Relaxed structures from a DFT study of CH adsorbed on Al/Co-terminated CoAl(110)

They can include metastable forms and reference structures, such as a clean host or a free molecule. Learned potentials proposed many of the starting structures, and made any amorphous part.

A slab (Al32CCo32H), relaxed in rev-vdW-DF2 with the first 32 atoms held:
66
Lattice="9.8332 0 0 -3.2777 9.2708 0 0 0 22.5" pbc="T T F"
Al 0 0 6
Co 2.458 0 6
Al 4.917 0 6
Co 7.375 0 6
Co -0.819 2.318 6
Al 1.639 2.318 6
Co 4.097 2.318 6
Al 6.555 2.318 6
Al -1.639 4.635 6
Co 0.819 4.635 6
Al 3.278 4.635 6
Co 5.736 4.635 6
Co -2.458 6.953 6
Al 0 6.953 6
Co 2.458 6.953 6
Al 4.917 6.953 6
Co 0.819 1.159 8.007
Al 3.278 1.159 8.007
Co 5.736 1.159 8.007
Al 8.194 1.159 8.007
Al 0 3.477 8.007
Co 2.458 3.477 8.007
Al 4.917 3.477 8.007
Co 7.375 3.477 8.007
Co -0.819 5.794 8.007
Al 1.639 5.794 8.007
Co 4.097 5.794 8.007
Al 6.555 5.794 8.007
Al -1.639 8.112 8.007
Co 0.819 8.112 8.007
Al 3.278 8.112 8.007
Co 5.736 8.112 8.007
Al 0.001 0 10.011
Al 4.917 0 9.99
Co 7.363 0.006 10.014
Al 1.635 2.32 10.019
Co 4.108 2.308 10.014
Al 6.562 2.326 10.007
Co 9.009 2.318 10.001
Al -1.638 4.635 10.024
Co 0.818 4.64 10.001
Al 3.278 4.635 10.011
Co 5.739 4.63 10.001
Al -0.006 6.944 10.007
Al 4.922 6.95 10.019
Co -2.452 6.952 10.001
Co 2.448 6.962 10.014
Co -0.806 9.264 10.014
Co 0.803 1.151 11.937
Co 2.46 3.495 11.937
Co 7.362 3.457 11.946
Co -0.805 5.812 11.946
Co 4.097 5.774 11.937
Co 5.755 8.119 11.937
Co 5.69 1.091 12.008
Co 0.868 8.178 12.008
Al 0.002 3.475 12.132
Al 6.555 5.795 12.132
Al 8.186 1.145 12.156
Al 3.213 1.204 12.158
Al 4.909 3.462 12.156
Al 1.649 5.807 12.156
Al -1.628 8.124 12.156
Al 3.345 8.064 12.157
C 1.643 9.268 13.249
H 1.647 9.265 14.351

A slab (Al32CCo32H), relaxed in rev-vdW-DF2 with the first 32 atoms held:
66
Lattice="9.8332 0 0 -3.2777 9.2708 0 0 0 22.5" pbc="T T F"
Al 0 0 6
Co 2.458 0 6
Al 4.917 0 6
Co 7.375 0 6
Co -0.819 2.318 6
Al 1.639 2.318 6
Co 4.097 2.318 6
Al 6.555 2.318 6
Al -1.639 4.635 6
Co 0.819 4.635 6
Al 3.278 4.635 6
Co 5.736 4.635 6
Co -2.458 6.953 6
Al 0 6.953 6
Co 2.458 6.953 6
Al 4.917 6.953 6
Co 0.819 1.159 8.007
Al 3.278 1.159 8.007
Co 5.736 1.159 8.007
Al 8.194 1.159 8.007
Al 0 3.477 8.007
Co 2.458 3.477 8.007
Al 4.917 3.477 8.007
Co 7.375 3.477 8.007
Co -0.819 5.794 8.007
Al 1.639 5.794 8.007
Co 4.097 5.794 8.007
Al 6.555 5.794 8.007
Al -1.639 8.112 8.007
Co 0.819 8.112 8.007
Al 3.278 8.112 8.007
Co 5.736 8.112 8.007
Co 2.458 0 10.007
Al 4.916 0.022 9.998
Co 7.375 0 9.991
Al 1.62 2.322 10.047
Co 4.058 2.345 10.024
Al 6.535 2.311 9.998
Co 8.996 2.293 9.981
Al -1.629 4.619 10.047
Co 0.819 4.636 9.979
Co 5.736 4.635 10.007
Al 3.268 4.652 10.047
Co -2.419 6.926 10.024
Al 0.019 6.949 10.047
Co 2.476 6.978 9.98
Al 4.937 6.959 9.998
Al 6.556 9.249 9.998
Co 0.794 1.05 11.931
Co 5.689 1.192 11.935
Co 7.28 3.417 11.932
Co 4.191 5.854 11.932
Co 5.783 8.079 11.935
Co 0.845 8.222 11.931
Co 2.277 3.605 12.048
Co -0.639 5.667 12.047
Al 3.228 1.22 12.142
Al -0.179 3.225 12.105
Al 4.843 3.503 12.142
Al 6.629 5.768 12.143
Al 1.816 6.047 12.105
Al -1.589 8.051 12.143
Al 8.146 1.091 12.155
Al 3.326 8.18 12.155
C 0.821 4.635 13.027
H 0.82 4.634 14.13
